Relaxed structures from a DFT study of these cases:
- an O vacancy with added H near the interface of amorphous Al2O3 on amorphous InGaZnO4
- an O vacancy near the interface of amorphous Al2O3 on amorphous InGaZnO4

They can include metastable forms and reference structures, such as a clean host or a free molecule. Learned potentials proposed many of the starting structures, and made any amorphous part.

A periodic cell (Al52Ga20HIn20O157Zn20, charge +3), relaxed in r2SCAN:
270
Lattice="11 0 0 0 11 0 0 0 25.6374" pbc="T T T"
O 0.26 9.886 0.24
Ga 8.273 3.7 0.304
O 7.5 9.493 0.253
In 2.49 3.869 0.457
Zn 6.956 0.307 0.704
Zn 3.519 0.562 0.698
O 5.668 7.195 0.717
Ga 5.727 5.295 0.974
In 9.36 9.06 0.986
O 5.834 3.242 1.147
In 3.534 7.481 1.071
O 8.928 5.254 1.166
In 10.907 6.109 1.189
O 1.359 7.685 1.167
O 3.829 5.284 1.362
O 9.003 2.572 1.645
Zn 10.916 2.864 1.604
O 0.389 0.945 1.73
O 3.032 2.199 1.706
O 3.32 9.86 1.684
Zn 1.427 9.603 1.833
O 0.87 4.417 2.194
O 8.775 10.552 2.449
O 6.034 0.514 2.489
O 9.511 7.565 2.528
Ga 5.911 2.345 2.679
O 6.239 5.441 2.843
Ga 10.345 0.252 3.037
Zn 8.38 5.795 2.969
O 4.074 7.566 3.11
Zn 4.247 4.771 3.232
Ga 2.806 2.033 3.5
Zn 8.918 2.817 3.533
O 0.36 9.692 3.531
In 4.123 9.77 3.596
O 0.792 6.64 3.76
O 4.535 2.851 3.9
Ga 10.569 7.992 3.983
In 7.295 10.699 4.015
O 7.084 2.762 4.058
Ga 0.822 4.777 4.064
O 9.73 4.494 4.158
In 5.899 7.09 4.167
O 2.929 0.408 4.342
Zn 2.592 7.078 4.265
O 5.948 9.17 4.327
O 1.522 2.963 4.436
O 10.032 1.338 4.506
O 2.949 5.191 4.568
O 7.836 6.529 4.91
O 2.812 8.799 5.133
Zn 1.52 10.233 5.061
Ga 5.766 2.474 5.443
O 8.58 9.856 5.423
O 6.536 0.809 5.743
Zn 0.157 2.67 5.793
O 10.445 7.997 5.81
In 8.684 4.725 5.952
O 0.692 4.846 6.113
O 4.979 6.827 6.058
In 2.727 4.067 6.332
In 9.618 0.346 6.376
In 8.428 7.985 6.449
O 4.224 2.432 6.549
O 6.622 4.022 6.52
O 0.64 10.695 6.706
O 9.428 2.769 6.801
Zn 0.277 6.566 6.792
In 3.83 8.316 6.892
Zn 2.905 0.979 6.994
O 1.506 2.469 7.243
O 4.164 10.408 7.22
H 6.575 3.489 7.351
Zn 5.468 5.617 7.409
O 9.137 6.132 7.437
In 6.394 10.764 7.523
O 1.708 7.721 7.644
O 6.987 8.721 7.747
O 3.929 4.573 7.993
Ga 0.81 9.352 7.98
O 8.465 0.311 8.112
O 6.238 2.182 8.528
Ga 4.435 2.813 8.539
In 8.321 2.364 8.614
O 10.187 9.1 8.813
In 0.332 3.216 8.883
O 3.44 1.236 9.036
O 4.295 8.329 8.979
Zn 8.38 5.593 9.19
O 6.249 5.904 9.19
Ga 3.933 10.251 9.159
O 2.041 9.886 9.298
O 10.906 1.252 9.477
O 9.379 3.927 9.481
Zn 2.343 7.509 9.55
O 5.768 10.51 9.622
In 6.393 8.182 9.695
Zn 1.687 0.677 9.973
O 1.779 4.008 10.042
In 9.486 10.881 10.07
O 8.37 7.175 10.325
Ga 10.088 7.928 10.293
O 4.61 3.44 10.372
Ga 4.91 5.277 10.415
O 0.586 6.914 10.406
Zn 6.138 1.31 10.48
O 8.132 1.458 10.576
O 3.435 6.432 10.681
Ga 2.954 3.067 11.228
O 9.865 9.389 11.436
O 2.183 1.464 11.62
In 1.209 5.34 11.69
O 3.442 9.366 11.799
In 9.175 2.748 11.895
Ga 4.319 7.559 11.949
O 5.978 8.559 11.87
O 5.598 5.982 12.02
Zn 7.669 6.33 12.114
O 5.257 1.246 12.165
O 10.959 3.664 12.247
O 8.165 4.529 12.379
Zn 4.995 10.368 12.438
O 2.902 4.316 12.538
O 10.157 0.998 12.756
Ga 0.985 1.257 13.011
Ga 9.873 9.001 13.247
O 8.36 7.81 13.275
Ga 2.335 9.092 13.3
Zn 4.404 4.977 13.467
O 3.345 7.329 13.463
O 0.6 8.269 13.454
Ga 5.95 2.046 13.645
O 7.82 2.167 13.693
O 0.526 5.632 13.662
Ga 6.744 8.484 13.8
O 1.613 10.754 13.85
O 5.91 3.849 13.96
O 6.25 10.224 14.042
Al 0.076 3.989 14.091
Al 7.765 4.078 14.054
O 1.021 2.504 14.309
Al 0.648 6.991 14.706
O 9.547 9.956 14.743
In 9.336 1.065 14.832
O 9.437 3.755 14.833
O 7.506 5.612 15.008
O 3.186 9.241 15.055
O 5.766 7.634 15.202
O 5.322 1.473 15.321
O 4.181 5.712 15.348
Al 3.702 7.522 15.315
Al 2.018 10.453 15.603
O 2.033 6.78 15.713
O 10.245 7.256 15.709
Al 6.176 10.956 15.663
O 3.101 3.42 15.806
Al 5.878 5.716 15.834
O 0.685 4.269 16.035
Al 1.444 2.523 16.066
Al 2.487 5.059 16.08
Al 8.657 6.519 16.078
O 7.806 0.35 16.21
O 2.299 1.008 16.284
Al 9.887 8.993 16.265
O 0.586 9.655 16.343
Al 4.623 2.777 16.389
O 8.196 8.269 16.361
O 10.57 1.873 16.467
Al 9.834 3.566 16.671
O 5.793 4.106 16.737
O 5.552 9.767 16.787
Al 6.538 8.245 16.939
O 8.102 2.8 17.25
O 8.936 5.134 17.184
O 3.985 7.677 17.291
O 6.676 6.412 17.354
Al 7.301 4.306 17.629
O 2.8 10.194 17.704
Al 7.9 1.149 17.783
O 2.535 5.219 17.848
O 4.338 1.956 17.908
Al 4.238 9.315 17.869
O 1.567 2.584 18.043
Al 1.079 9.605 18.047
Al 2.681 1.074 18.127
Al 2.754 6.884 18.333
O 10.162 9.099 18.39
O 10.345 3.512 18.49
Al 10.907 1.781 18.626
Al 1.176 4.304 18.641
O 1.392 7.969 18.561
O 6.494 0.535 18.66
O 9.34 0.797 18.733
O 6.745 8.512 18.721
O 0.889 0.197 18.819
O 0.137 5.751 18.865
Al 7.213 6.794 19.146
Al 9.473 5.056 19.19
Al 10.714 7.439 19.229
O 7.469 4.758 19.327
O 8.959 6.851 19.293
Al 5.134 1.534 19.466
Al 9.486 10.273 19.607
O 4.569 9.356 19.657
Al 6.394 9.98 19.804
O 3.367 0.919 19.877
O 3.461 6.745 19.95
O 1.88 4.241 20.347
O 0.451 1.902 20.438
O 5.957 6.406 20.357
O 5.985 2.823 20.461
O 8.014 10.161 20.509
Al 0.978 0.188 20.703
Al 6.156 4.64 20.781
Al 4.845 7.775 20.751
O 5.585 0.369 20.895
O 9.767 4.725 20.922
O 2.1 9.772 20.86
Al 3.777 10.512 20.942
O 0.11 7.491 20.967
O 10.468 10.308 21.034
Al 2.945 5.48 21.062
Al 1.284 2.997 21.471
O 6.197 8.79 21.494
O 4.377 4.595 21.665
Al 6.587 1.678 21.818
Al 0.042 5.798 21.785
Al 1.67 8.168 21.754
O 3.604 8.199 22.027
Al 7.596 9.626 22.142
O 8.258 2.347 22.246
O 1.802 6.272 22.155
O 7.194 4.862 22.293
Al 8.879 4.189 22.372
O 0.977 0.45 22.534
O 2.67 2.453 22.512
O 0.393 3.954 22.629
Al 10.607 10.211 22.839
O 3.87 10.937 22.767
Al 4.122 3.369 22.919
O 7.004 0.113 23.042
O 9.062 9.074 22.998
O 5.588 2.387 23.144
O 9.778 5.931 23.084
Al 2.453 0.839 23.3
O 0.759 8.831 23.274
Al 6.589 5.769 23.687
O 5.025 6.44 23.715
Al 4.125 7.9 23.651
Al 9.267 7.451 23.752
Al 5.347 10.828 23.758
Al 8.671 1.685 23.852
O 9.984 0.515 24.193
O 9.293 3.527 24.23
O 7.572 7.174 24.224
Al 0.067 3.937 24.319
O 5.317 9.125 24.277
O 4.033 3.466 24.701
O 2.806 8.026 24.799
O 2.137 0.531 24.974
Al 5.679 2.611 25.018
Al 1.015 8.361 25.005
O 6.709 4.62 25.076
O 7.483 1.956 25.178
O 0.963 5.144 25.228
O 10.249 7.625 25.237
Al 6.512 8.217 25.21
O 5.184 0.793 25.276
O 0.577 2.575 25.347
Al 0.42 0.722 25.474

A periodic cell (Al52Ga20HIn20O157Zn20, charge +3), relaxed in r2SCAN:
270
Lattice="11 0 0 0 11 0 0 0 25.6374" pbc="T T T"
O 0.267 9.889 0.243
Ga 8.275 3.698 0.321
O 7.5 9.513 0.265
In 2.496 3.876 0.479
Zn 3.531 0.571 0.702
O 5.677 7.206 0.717
Zn 6.97 0.329 0.753
Ga 5.748 5.307 0.989
In 9.363 9.069 0.985
In 3.552 7.484 1.082
O 5.879 3.248 1.197
O 8.931 5.252 1.179
In 10.91 6.119 1.187
O 1.378 7.694 1.166
O 3.847 5.292 1.37
Zn 10.926 2.859 1.606
O 0.393 0.943 1.736
O 3.052 2.192 1.721
O 9.011 2.564 1.66
Zn 1.436 9.61 1.832
O 3.324 9.914 1.76
O 0.864 4.423 2.183
O 9.508 7.574 2.525
O 8.78 10.545 2.464
O 6.087 0.559 2.559
Ga 5.947 2.391 2.77
O 6.262 5.477 2.855
Ga 10.347 0.252 3.044
Zn 8.376 5.814 2.978
O 4.108 7.59 3.123
Zn 4.281 4.768 3.235
Ga 2.885 2.026 3.516
Zn 8.943 2.839 3.536
O 0.371 9.694 3.532
O 0.789 6.65 3.715
In 4.14 9.777 3.658
O 4.561 2.887 3.953
Ga 10.562 7.994 3.984
O 7.127 2.896 4.125
Ga 0.786 4.795 4.052
In 7.321 10.684 4.065
O 9.748 4.512 4.169
Zn 2.582 7.09 4.218
In 5.913 7.082 4.232
O 1.564 2.982 4.375
O 5.95 9.174 4.421
O 2.967 0.45 4.504
O 10.031 1.343 4.513
O 2.972 5.225 4.54
O 7.871 6.562 4.937
Zn 1.511 10.179 5.072
O 2.835 8.773 5.155
O 8.65 9.85 5.428
Ga 5.999 2.591 5.631
Zn 0.223 2.571 5.706
O 6.652 0.854 5.79
O 10.499 7.974 5.808
In 8.715 4.745 5.975
O 0.718 4.83 6.084
O 5.014 6.679 6.122
In 2.726 3.989 6.187
In 9.636 0.36 6.423
In 8.5 8 6.494
O 4.349 2.531 6.592
O 0.633 10.659 6.698
Zn 3.029 0.931 6.792
O 6.887 3.933 6.781
Zn 0.305 6.531 6.821
O 9.648 2.76 6.919
In 3.854 8.212 6.901
O 1.607 2.386 7.127
O 4.228 10.347 7.186
Zn 5.684 5.46 7.409
O 9.219 6.141 7.47
O 1.723 7.683 7.647
In 6.411 10.744 7.551
O 7.014 8.699 7.753
O 3.737 4.566 8.013
Ga 0.804 9.309 7.951
O 8.439 0.393 8.101
In 8.063 2.515 8.445
Ga 4.444 2.656 8.547
O 6.114 1.854 8.631
In 0.224 3.132 8.693
H 3.052 4.726 8.712
O 10.155 9.098 8.754
O 3.406 1.133 8.983
O 4.294 8.284 8.962
Ga 3.941 10.208 9.119
Zn 8.416 5.589 9.215
O 6.241 5.859 9.23
O 2.043 9.795 9.297
O 10.961 1.204 9.422
O 9.287 3.875 9.475
Zn 2.34 7.631 9.622
In 6.381 8.17 9.703
O 5.768 10.362 9.678
Zn 1.698 0.616 9.941
O 1.71 4.027 9.858
In 9.455 10.95 10.007
O 4.522 3.46 10.287
O 8.353 7.183 10.326
Ga 10.056 7.974 10.266
O 0.567 6.974 10.408
Zn 6.195 1.141 10.541
O 8.121 1.505 10.517
Ga 4.944 5.264 10.49
O 3.438 6.42 10.654
Ga 2.849 3.091 11.132
O 9.825 9.443 11.392
O 2.149 1.479 11.573
In 1.15 5.362 11.632
In 9.162 2.79 11.802
O 3.41 9.338 11.788
O 5.948 8.521 11.915
Ga 4.294 7.531 11.97
O 5.577 5.96 12.081
Zn 7.67 6.349 12.133
O 5.231 1.214 12.167
O 10.955 3.682 12.197
O 2.859 4.34 12.439
O 8.146 4.543 12.363
Zn 4.952 10.339 12.457
O 10.135 1.045 12.73
Ga 0.964 1.27 12.98
Ga 9.85 9.038 13.205
O 8.351 7.833 13.269
Ga 2.301 9.09 13.288
O 0.566 8.283 13.43
Zn 4.327 4.926 13.488
O 3.294 7.318 13.465
Ga 5.927 2.031 13.637
O 0.506 5.64 13.63
O 7.792 2.176 13.667
Ga 6.723 8.485 13.801
O 1.597 10.768 13.825
O 5.872 3.837 13.943
Al 7.74 4.069 14.031
O 6.23 10.226 14.048
Al 0.059 3.996 14.055
O 1.024 2.525 14.275
Al 0.624 6.997 14.678
O 9.536 9.982 14.711
In 9.312 1.095 14.799
O 9.424 3.756 14.807
O 7.486 5.611 14.989
O 3.159 9.245 15.04
O 5.744 7.634 15.202
O 5.306 1.474 15.323
O 4.155 5.715 15.343
Al 3.669 7.525 15.311
Al 1.996 10.466 15.583
O 2 6.783 15.704
O 10.224 7.267 15.684
Al 6.166 10.961 15.666
O 3.086 3.429 15.792
Al 5.858 5.725 15.82
Al 1.425 2.528 16.043
O 0.668 4.275 16.016
Al 2.456 5.066 16.079
Al 8.639 6.526 16.058
O 7.8 0.359 16.201
Al 9.869 9.007 16.223
O 2.285 1.016 16.271
O 8.179 8.281 16.34
O 0.565 9.668 16.331
O 10.562 1.884 16.44
Al 4.61 2.786 16.383
Al 9.829 3.577 16.653
O 5.781 4.115 16.725
O 5.538 9.771 16.788
Al 6.526 8.25 16.934
O 8.095 2.811 17.236
O 8.931 5.144 17.165
O 6.671 6.417 17.343
O 3.962 7.683 17.285
Al 7.294 4.318 17.614
O 2.786 10.204 17.699
Al 7.897 1.16 17.773
O 2.52 5.225 17.845
O 4.327 1.967 17.906
Al 4.221 9.32 17.866
O 1.556 2.59 18.035
Al 1.059 9.613 18.036
Al 2.671 1.081 18.119
Al 2.741 6.888 18.336
O 10.158 9.108 18.397
O 10.337 3.521 18.481
Al 10.902 1.792 18.628
Al 1.17 4.307 18.648
O 1.384 7.978 18.558
O 6.49 0.546 18.654
O 9.335 0.811 18.729
O 6.739 8.515 18.716
O 0.88 0.204 18.818
O 0.133 5.757 18.875
Al 7.208 6.797 19.14
Al 9.467 5.061 19.188
Al 10.707 7.449 19.228
O 7.464 4.764 19.317
O 8.953 6.855 19.288
Al 5.13 1.543 19.464
Al 9.486 10.287 19.606
O 4.564 9.362 19.654
Al 6.392 9.987 19.796
O 3.362 0.926 19.875
O 3.455 6.748 19.951
O 0.454 1.912 20.439
O 1.883 4.243 20.351
O 5.954 6.409 20.354
O 5.981 2.83 20.469
O 8.012 10.168 20.503
Al 0.98 0.196 20.702
Al 4.843 7.782 20.749
Al 6.156 4.646 20.785
O 5.583 0.377 20.892
O 9.762 4.731 20.921
O 2.102 9.78 20.867
Al 3.78 10.522 20.944
O 0.106 7.502 20.968
O 10.466 10.324 21.038
Al 2.946 5.484 21.069
Al 1.288 3.001 21.478
O 6.197 8.796 21.491
O 4.377 4.601 21.681
Al 6.586 1.685 21.825
Al 0.037 5.806 21.78
Al 1.671 8.174 21.754
O 3.605 8.201 22.029
Al 7.596 9.634 22.137
O 1.797 6.277 22.155
O 8.258 2.358 22.255
O 7.195 4.871 22.299
Al 8.883 4.197 22.378
O 0.982 0.459 22.537
O 2.672 2.464 22.529
O 0.385 3.955 22.631
Al 10.609 10.22 22.84
O 3.879 10.947 22.775
Al 4.129 3.375 22.94
O 7.009 0.123 23.039
O 9.062 9.081 23
O 9.777 5.939 23.083
O 5.59 2.386 23.162
Al 2.458 0.844 23.306
O 0.764 8.838 23.276
Al 6.591 5.776 23.696
O 5.03 6.453 23.721
Al 4.136 7.917 23.653
Al 9.271 7.459 23.754
Al 5.358 10.847 23.77
Al 8.676 1.694 23.86
O 9.989 0.522 24.199
O 9.299 3.533 24.244
O 7.58 7.179 24.237
Al 0.075 3.94 24.324
O 5.33 9.14 24.277
O 4.043 3.465 24.728
O 2.825 8.056 24.812
O 2.147 0.527 24.981
Al 5.693 2.622 25.048
Al 1.028 8.37 25.006
O 6.702 4.617 25.083
O 7.493 1.961 25.193
O 0.973 5.149 25.229
O 10.258 7.631 25.239
Al 6.521 8.233 25.215
O 5.202 0.798 25.302
O 0.591 2.577 25.352
Al 0.428 0.724 25.477

A periodic cell (Al52Ga20HIn20O157Zn20, charge +3), relaxed in r2SCAN:
270
Lattice="11 0 0 0 11 0 0 0 25.6374" pbc="T T T"
O 0.285 9.879 0.248
Ga 8.282 3.688 0.304
O 7.514 9.497 0.288
In 2.513 3.873 0.477
Zn 6.956 0.314 0.734
Zn 3.527 0.57 0.698
O 5.689 7.196 0.715
Ga 5.762 5.301 0.981
In 9.385 9.068 1.001
O 8.936 5.249 1.149
In 10.912 6.109 1.145
In 3.573 7.498 1.075
O 5.882 3.251 1.191
O 1.394 7.675 1.173
O 3.854 5.284 1.425
Zn 10.911 2.839 1.582
O 0.399 0.933 1.731
O 3.038 2.2 1.707
O 8.995 2.566 1.664
O 3.365 9.865 1.7
Zn 1.469 9.605 1.824
O 0.804 4.416 2.206
O 6.103 0.54 2.548
O 9.579 7.54 2.522
O 8.829 10.529 2.501
Ga 5.974 2.37 2.75
O 6.321 5.492 2.844
Zn 8.404 5.797 2.956
Ga 10.405 0.227 3.073
O 4.156 7.58 3.119
Zn 4.376 4.77 3.253
Ga 2.905 2.073 3.513
Zn 8.945 2.782 3.549
O 0.429 9.665 3.534
In 4.178 9.809 3.614
O 0.862 6.601 3.769
O 4.588 2.908 3.914
Ga 10.615 7.976 3.988
O 7.134 2.831 4.128
Ga 0.615 4.771 4.063
In 7.368 10.726 4.09
O 9.695 4.5 4.179
Zn 2.609 7.118 4.168
In 6.025 7.158 4.171
O 2.941 0.433 4.346
O 1.713 3.161 4.433
O 5.993 9.215 4.372
O 10.139 1.373 4.513
O 3.472 5.406 4.887
O 7.926 6.603 4.932
O 2.901 8.782 5.14
Zn 1.574 10.193 5.081
O 8.721 9.908 5.448
H 4.186 5.943 5.459
Ga 5.95 2.552 5.631
Zn 0.287 2.591 5.709
O 6.631 0.831 5.8
O 10.522 7.969 5.8
In 8.68 4.765 5.995
O 0.762 4.874 6.058
O 5.108 6.749 6.106
In 2.735 4.018 6.378
In 9.684 0.413 6.482
O 4.286 2.419 6.542
In 8.545 8.06 6.538
O 6.893 3.897 6.743
O 0.692 10.679 6.702
O 9.658 2.745 6.908
Zn 0.295 6.539 6.86
In 3.882 8.258 6.924
Zn 2.966 0.932 6.982
O 1.56 2.404 7.184
O 4.195 10.355 7.244
Zn 5.668 5.393 7.419
O 9.229 6.153 7.476
O 1.737 7.7 7.624
In 6.377 10.776 7.591
O 6.994 8.725 7.737
O 3.992 4.547 7.988
Ga 0.808 9.322 7.962
O 8.421 0.402 8.121
In 8.031 2.52 8.435
Ga 4.425 2.749 8.548
O 6.078 1.874 8.617
O 10.131 9.069 8.693
In 0.178 3.117 8.758
O 3.397 1.159 9.028
O 4.292 8.271 8.985
Zn 8.369 5.596 9.22
O 6.244 5.897 9.225
Ga 3.921 10.192 9.202
O 2.023 9.792 9.321
O 10.935 1.146 9.381
O 9.241 3.883 9.461
Zn 2.297 7.554 9.575
In 6.378 8.165 9.698
O 5.754 10.372 9.711
O 1.626 3.96 9.942
Zn 1.674 0.615 9.968
In 9.405 10.97 10.052
Ga 10.036 7.969 10.23
O 8.331 7.2 10.314
O 4.524 3.432 10.35
Ga 4.833 5.269 10.372
O 0.517 6.932 10.363
Zn 6.126 1.206 10.537
O 8.072 1.53 10.523
O 3.357 6.418 10.673
Ga 2.838 3.077 11.147
O 9.82 9.431 11.367
O 2.131 1.46 11.596
In 1.12 5.332 11.619
In 9.106 2.793 11.829
O 3.418 9.357 11.768
Ga 4.278 7.523 11.948
O 5.942 8.508 11.926
O 5.52 5.946 11.999
Zn 7.593 6.349 12.103
O 5.213 1.213 12.19
O 10.9 3.665 12.223
O 8.121 4.563 12.377
O 2.816 4.314 12.472
Zn 4.969 10.333 12.458
O 10.1 1.018 12.707
Ga 0.927 1.266 12.976
Ga 9.836 9.022 13.186
O 8.338 7.82 13.257
Ga 2.3 9.101 13.27
Zn 4.327 4.929 13.437
O 0.559 8.282 13.407
O 3.288 7.345 13.455
Ga 5.911 2.043 13.645
O 0.49 5.634 13.622
O 7.78 2.185 13.677
Ga 6.717 8.479 13.802
O 1.568 10.762 13.819
O 5.86 3.849 13.956
Al 7.724 4.084 14.042
Al 0.035 3.994 14.061
O 6.236 10.223 14.054
O 0.97 2.502 14.288
Al 0.62 6.997 14.656
O 9.523 9.973 14.694
In 9.304 1.088 14.797
O 9.402 3.765 14.823
O 7.469 5.617 15.002
O 3.147 9.255 15.038
O 5.735 7.635 15.207
O 5.303 1.477 15.331
O 4.139 5.717 15.32
Al 3.657 7.53 15.299
Al 1.973 10.467 15.569
O 1.988 6.787 15.693
O 10.219 7.268 15.664
Al 6.163 10.962 15.668
O 3.07 3.423 15.79
Al 5.835 5.727 15.819
Al 1.41 2.526 16.045
O 0.656 4.274 16.016
Al 8.64 6.524 16.048
Al 2.449 5.066 16.062
O 7.797 0.36 16.206
Al 9.859 9.003 16.203
O 2.266 1.01 16.272
O 8.174 8.273 16.345
O 0.549 9.67 16.33
Al 4.596 2.788 16.382
O 10.541 1.883 16.456
Al 9.811 3.579 16.658
O 5.759 4.12 16.732
O 5.535 9.772 16.791
Al 6.517 8.245 16.934
O 8.078 2.823 17.244
O 8.923 5.155 17.173
O 3.953 7.686 17.279
O 6.65 6.413 17.354
Al 7.277 4.335 17.613
O 2.776 10.205 17.712
Al 7.89 1.169 17.774
O 2.511 5.227 17.832
O 4.313 1.966 17.906
Al 4.212 9.322 17.86
O 1.546 2.589 18.035
Al 1.048 9.612 18.034
Al 2.66 1.078 18.117
Al 2.733 6.889 18.326
O 10.154 9.107 18.408
O 10.329 3.525 18.483
Al 10.891 1.793 18.621
Al 1.164 4.309 18.638
O 1.377 7.978 18.558
O 6.482 0.551 18.655
O 9.323 0.817 18.737
O 6.736 8.517 18.717
O 0.867 0.203 18.819
O 0.13 5.758 18.884
Al 7.204 6.801 19.14
Al 9.461 5.063 19.188
Al 10.7 7.452 19.232
O 7.457 4.766 19.321
O 8.948 6.856 19.299
Al 5.119 1.546 19.46
Al 9.482 10.29 19.605
O 4.562 9.365 19.652
Al 6.388 9.993 19.788
O 3.354 0.928 19.88
O 3.454 6.75 19.941
O 1.89 4.24 20.341
O 0.45 1.912 20.438
O 5.953 6.415 20.361
O 5.972 2.833 20.466
O 8.007 10.168 20.502
Al 0.974 0.197 20.699
Al 4.841 7.786 20.741
Al 6.157 4.65 20.779
O 5.581 0.379 20.894
O 9.758 4.729 20.923
O 2.098 9.78 20.868
Al 3.776 10.521 20.939
O 0.101 7.503 20.973
O 10.46 10.326 21.04
Al 2.947 5.485 21.059
Al 1.295 3 21.467
O 6.19 8.799 21.5
O 4.377 4.607 21.681
Al 1.67 8.171 21.749
Al 6.582 1.689 21.812
Al 0.037 5.803 21.775
O 3.604 8.198 22.026
O 1.797 6.275 22.147
Al 7.597 9.631 22.133
O 8.255 2.351 22.247
O 7.196 4.866 22.296
Al 8.882 4.185 22.373
O 0.979 0.458 22.538
O 2.676 2.461 22.528
O 0.396 3.953 22.622
Al 10.61 10.215 22.836
O 3.879 10.94 22.774
Al 4.13 3.378 22.932
O 7.021 0.124 23.045
O 9.061 9.076 22.998
O 9.789 5.932 23.091
O 5.589 2.382 23.158
Al 2.459 0.84 23.3
O 0.766 8.836 23.276
Al 4.144 7.92 23.646
Al 6.597 5.775 23.689
O 5.039 6.458 23.731
Al 9.28 7.456 23.749
Al 8.663 1.666 23.845
Al 5.361 10.848 23.762
O 9.986 0.505 24.201
O 9.303 3.52 24.233
O 7.59 7.173 24.236
Al 0.08 3.923 24.312
O 5.339 9.142 24.284
O 4.054 3.481 24.723
O 2.831 8.046 24.805
O 2.15 0.523 24.976
Al 5.699 2.626 25.038
Al 1.039 8.369 25.002
O 6.706 4.61 25.072
O 7.494 1.955 25.187
O 0.994 5.123 25.226
O 10.268 7.631 25.237
Al 6.533 8.227 25.212
O 5.201 0.801 25.296
O 0.586 2.563 25.345
Al 0.43 0.713 25.471
